Relaxed surfaces of ZrCu2Si2 (I4/mmm)

Miller indices refer to the conventional cell with roughly a = 3.8 Å, c = 10.2 Å. A slab's termination, or an adsorbate's site, needn't be the most stable one. Unless it was free, the lattice is the bulk crystal's, which may come from another functional.

A (001) slab (4 Cu, 4 Si and 2 Zr atoms), relaxed in r2SCAN with the first 5 atoms held:
10
Lattice="3.7467 0 0 0 3.7467 0 0 0 23.7528" pbc="T T F"
Si 0 0 6.229
Zr 1.873 1.873 7.453
Si 0 0 8.533
Cu 1.873 0 9.928
Cu 0 1.873 9.928
Si 1.873 1.873 11.333
Zr 0 0 12.457
Si 1.873 1.873 13.63
Cu 1.873 0 14.896
Cu 0 1.873 14.896

A (001) slab with Cl added as an adsorbate (1 Cl, 16 Cu, 16 Si and 8 Zr atoms), relaxed in r2SCAN with the first 20 atoms held:
41
Lattice="7.4934 0 0 0 7.4934 0 0 0 23.7528" pbc="T T F"
Si 0 0 6.229
Si 3.747 0 6.229
Si 0 3.747 6.229
Si 3.747 3.747 6.229
Zr 1.873 1.873 7.453
Zr 5.62 1.873 7.453
Zr 1.873 5.62 7.453
Zr 5.62 5.62 7.453
Si 0 0 8.533
Si 3.747 0 8.533
Si 0 3.747 8.533
Si 3.747 3.747 8.533
Cu 1.873 0 9.928
Cu 5.62 0 9.928
Cu 0 1.873 9.928
Cu 3.747 1.873 9.928
Cu 1.873 3.747 9.928
Cu 5.62 3.747 9.928
Cu 0 5.62 9.928
Cu 3.747 5.62 9.928
Si 1.875 1.875 11.325
Si 5.619 1.875 11.325
Si 1.875 5.619 11.325
Si 5.619 5.619 11.325
Zr 0 0 12.374
Zr 3.747 0 12.51
Zr 0 3.747 12.51
Zr 3.747 3.747 12.48
Si 1.847 1.847 13.617
Si 5.646 1.847 13.617
Si 1.847 5.646 13.617
Si 5.646 5.646 13.617
Cu 3.747 1.935 14.868
Cu 1.935 3.747 14.868
Cu 5.558 3.747 14.868
Cu 3.747 5.558 14.868
Cu 2.053 0 14.963
Cu 5.44 0 14.964
Cu 0 2.053 14.963
Cu 0 5.44 14.964
Cl 7.492 7.492 16.445

A (001) slab with Cl added as an adsorbate (1 Cl, 16 Cu, 16 Si and 8 Zr atoms), relaxed in r2SCAN with the first 20 atoms held:
41
Lattice="7.4934 0 0 0 7.4934 0 0 0 23.7528" pbc="T T F"
Si 0 0 6.229
Si 3.747 0 6.229
Si 0 3.747 6.229
Si 3.747 3.747 6.229
Zr 1.873 1.873 7.453
Zr 5.62 1.873 7.453
Zr 1.873 5.62 7.453
Zr 5.62 5.62 7.453
Si 0 0 8.533
Si 3.747 0 8.533
Si 0 3.747 8.533
Si 3.747 3.747 8.533
Cu 1.873 0 9.928
Cu 5.62 0 9.928
Cu 0 1.873 9.928
Cu 3.747 1.873 9.928
Cu 1.873 3.747 9.928
Cu 5.62 3.747 9.928
Cu 0 5.62 9.928
Cu 3.747 5.62 9.928
Si 1.873 1.873 11.28
Si 5.62 5.62 11.315
Si 5.62 1.873 11.361
Si 1.873 5.62 11.361
Zr 0.005 0.005 12.456
Zr 3.742 0.005 12.456
Zr 0.005 3.742 12.456
Zr 3.742 3.742 12.456
Si 1.873 1.873 13.529
Si 5.62 5.62 13.612
Si 5.62 1.873 13.67
Si 1.873 5.62 13.67
Cu 1.873 0.016 14.938
Cu 0.016 1.873 14.938
Cu 3.731 1.873 14.938
Cu 1.873 3.731 14.938
Cu 5.62 3.76 14.877
Cu 3.76 5.62 14.877
Cu 7.48 5.62 14.877
Cu 5.62 7.48 14.877
Cl 1.873 1.873 16.704

A (001) slab with OH added as an adsorbate (16 Cu, 1 H, 1 O, 16 Si and 8 Zr atoms), relaxed in r2SCAN with the first 20 atoms held:
42
Lattice="7.4934 0 0 0 7.4934 0 0 0 23.7528" pbc="T T F"
Si 0 0 6.229
Si 3.747 0 6.229
Si 0 3.747 6.229
Si 3.747 3.747 6.229
Zr 1.873 1.873 7.453
Zr 5.62 1.873 7.453
Zr 1.873 5.62 7.453
Zr 5.62 5.62 7.453
Si 0 0 8.533
Si 3.747 0 8.533
Si 0 3.747 8.533
Si 3.747 3.747 8.533
Cu 1.873 0 9.928
Cu 5.62 0 9.928
Cu 0 1.873 9.928
Cu 3.747 1.873 9.928
Cu 1.873 3.747 9.928
Cu 5.62 3.747 9.928
Cu 0 5.62 9.928
Cu 3.747 5.62 9.928
Si 1.876 1.876 11.326
Si 5.617 1.876 11.326
Si 1.876 5.617 11.326
Si 5.617 5.617 11.326
Zr 0 0 12.356
Zr 3.747 0 12.521
Zr 0 3.747 12.521
Zr 3.747 3.747 12.493
Si 1.853 1.853 13.62
Si 5.641 1.853 13.62
Si 1.853 5.641 13.62
Si 5.641 5.641 13.62
Cu 3.747 1.91 14.885
Cu 1.916 3.747 14.884
Cu 5.578 3.747 14.884
Cu 3.747 5.583 14.885
Cu 1.96 0 14.962
Cu 5.532 0 14.962
Cu 0 1.967 14.961
Cu 0 5.527 14.961
O 0.001 0 16.001
H 7.488 0 16.965

A (001) slab with OH added as an adsorbate (16 Cu, 1 H, 1 O, 16 Si and 8 Zr atoms), relaxed in r2SCAN with the first 20 atoms held:
42
Lattice="7.4934 0 0 0 7.4934 0 0 0 23.7528" pbc="T T F"
Si 0 0 6.229
Si 3.747 0 6.229
Si 0 3.747 6.229
Si 3.747 3.747 6.229
Zr 1.873 1.873 7.453
Zr 5.62 1.873 7.453
Zr 1.873 5.62 7.453
Zr 5.62 5.62 7.453
Si 0 0 8.533
Si 3.747 0 8.533
Si 0 3.747 8.533
Si 3.747 3.747 8.533
Cu 1.873 0 9.928
Cu 5.62 0 9.928
Cu 0 1.873 9.928
Cu 3.747 1.873 9.928
Cu 1.873 3.747 9.928
Cu 5.62 3.747 9.928
Cu 0 5.62 9.928
Cu 3.747 5.62 9.928
Si 1.877 1.877 11.296
Si 5.615 1.871 11.336
Si 1.871 5.615 11.336
Si 5.62 5.62 11.341
Zr 7.482 7.482 12.407
Zr 3.702 0.009 12.456
Zr 0.009 3.702 12.456
Zr 3.754 3.754 12.45
Si 5.695 1.829 13.641
Si 1.852 1.853 13.563
Si 1.828 5.696 13.641
Si 5.667 5.667 13.659
Cu 3.745 2.009 14.824
Cu 2.009 3.745 14.824
Cu 5.125 0.012 14.886
Cu 5.496 3.732 14.869
Cu 0.011 5.124 14.886
Cu 3.731 5.498 14.869
Cu 2.113 0.035 15.024
Cu 0.034 2.114 15.024
O 0.904 0.905 16.318
H 0.331 0.332 16.837

A (001) slab with OH added as an adsorbate (16 Cu, 1 H, 1 O, 16 Si and 8 Zr atoms), relaxed in r2SCAN with the first 20 atoms held:
42
Lattice="7.4934 0 0 0 7.4934 0 0 0 23.7528" pbc="T T F"
Cu 1.873 0 6.359
Cu 5.62 0 6.359
Cu 0 1.873 6.359
Cu 3.747 1.873 6.359
Cu 1.873 3.747 6.359
Cu 5.62 3.747 6.359
Cu 0 5.62 6.359
Cu 3.747 5.62 6.359
Si 1.873 1.873 7.628
Si 5.62 1.873 7.628
Si 1.873 5.62 7.628
Si 5.62 5.62 7.628
Zr 0 0 8.787
Zr 3.747 0 8.787
Zr 0 3.747 8.787
Zr 3.747 3.747 8.787
Si 1.873 1.873 9.928
Si 5.62 1.873 9.928
Si 1.873 5.62 9.928
Si 5.62 5.62 9.928
Cu 0 1.878 11.303
Cu 3.747 1.873 11.319
Cu 1.873 3.749 11.324
Cu 5.62 3.749 11.324
Cu 0 5.62 11.311
Cu 3.747 5.614 11.322
Cu 1.876 7.49 11.305
Cu 5.619 7.491 11.305
Si 0.001 0.013 12.723
Si 0 3.744 12.744
Si 3.747 7.487 12.736
Si 3.747 3.744 12.755
Zr 1.867 1.856 13.774
Zr 5.626 1.856 13.776
Zr 1.855 5.633 13.808
Zr 5.64 5.634 13.811
Si 3.743 0.002 15.038
Si 0.002 3.699 15.045
Si 3.747 3.739 15.063
Si 7.486 7.418 15.085
O 0.01 0.09 16.733
H 0.029 0.991 17.073

A (001) slab (16 Cu, 16 Si and 8 Zr atoms), relaxed in r2SCAN with the first 20 atoms held:
40
Lattice="7.4934 0 0 0 7.4934 0 0 0 23.7528" pbc="T T F"
Si 0 0 6.229
Si 3.747 0 6.229
Si 0 3.747 6.229
Si 3.747 3.747 6.229
Zr 1.873 1.873 7.453
Zr 5.62 1.873 7.453
Zr 1.873 5.62 7.453
Zr 5.62 5.62 7.453
Si 0 0 8.533
Si 3.747 0 8.533
Si 0 3.747 8.533
Si 3.747 3.747 8.533
Cu 1.873 0 9.928
Cu 5.62 0 9.928
Cu 0 1.873 9.928
Cu 3.747 1.873 9.928
Cu 1.873 3.747 9.928
Cu 5.62 3.747 9.928
Cu 0 5.62 9.928
Cu 3.747 5.62 9.928
Si 1.874 1.874 11.325
Si 5.619 1.874 11.325
Si 1.874 5.619 11.325
Si 5.619 5.619 11.325
Zr 3.747 0 12.445
Zr 0 3.747 12.445
Zr 0 0 12.45
Zr 3.747 3.747 12.455
Si 1.876 1.876 13.618
Si 5.618 1.876 13.618
Si 1.876 5.618 13.618
Si 5.618 5.618 13.618
Cu 1.905 0 14.877
Cu 5.587 0 14.877
Cu 0 1.881 14.877
Cu 3.747 1.892 14.895
Cu 1.867 3.747 14.894
Cu 5.626 3.747 14.894
Cu 0 5.613 14.877
Cu 3.747 5.602 14.895
